Crystal record: CsAuS3 (C2/c)

CsAuS3 was modelled from KAuS3 (C2/c; itself a constructed crystal) by replacing K by Cs.

Our DFT code relaxed the cell in HSE06, with our DFT code's soft PAW datasets, plane waves to 420 eV, Gaussian smearing of 0.02 eV. That geometry also served for RPA@r2SCAN (VASP). A copy was also relaxed with r2SCAN (our DFT code).

Computing times, on virtual CPUs of a shared Intel Xeon server
Method | k-points | One run
HSE06 (our DFT code) | 4×4×4 | 4.6 min on 2 CPUs
r2SCAN (our DFT code) | 4×4×4 | 3.6 min on 1 CPU
rSCAN (VASP) | 4×4×4 | not given
mBEEF (VASP) | 4×4×4 | not given
HSEsol (our DFT code) | 3×3×3 | 3 min on 1 CPU
RPA@r2SCAN (VASP) | n/a | not given
One run is the wall time to compute the 10-atom cell from scratch, at fixed geometry with those k-points, plus any analysis of its bands, orbitals and charges, which differs between methods. Semilocal runs correct the energies, forces and stresses of HSEsol (our DFT code) for a coarse k-mesh, and a single run's time leaves them out. The RPA's time for a cell covers about twenty starts of its program, on the primitive cell and several k-meshes, which count as one run.

The cell's proportions changed by 22% as it relaxed. The formation energy's elemental references include the S8 molecule. The RPA's numerical error is about 5 meV per atom in a crystal with a clear gap and 15 in one without, or at times three times that, so it doesn't resolve smaller differences.

data_CsAuS3
_symmetry_space_group_name_H-M 'C2/c'
_symmetry_Int_Tables_number 15
_cell_length_a 6.4
_cell_length_b 14.108
_cell_length_c 7.665
_cell_angle_alpha 90
_cell_angle_beta 108.04
_cell_angle_gamma 90
loop_
_atom_site_label
_atom_site_fract_x
_atom_site_fract_y
_atom_site_fract_z
S1 0 0.1802 0.25
S2 0.2491 0.0933 0.4075
Cs1 0 0.1394 0.75
Au1 0 0.5876 0.25

Band gap (eV): HSE06 gives 3.00, r2SCAN gives 2.27
Formation energy (eV/atom): HSE06 gives −0.548, r2SCAN gives −0.611, RPA@r2SCAN gives −0.624
Volume per atom (Å³): HSE06 gives 32.90, r2SCAN gives 30.10
Highest TO phonon at Γ (cm⁻¹): HSE06 gives 471, r2SCAN gives 438

At 0 K, HSE06 finds no imaginary vibration at the zone centre, though the machine-learned potential PET-OMat-S finds almost no stiffness against one strain.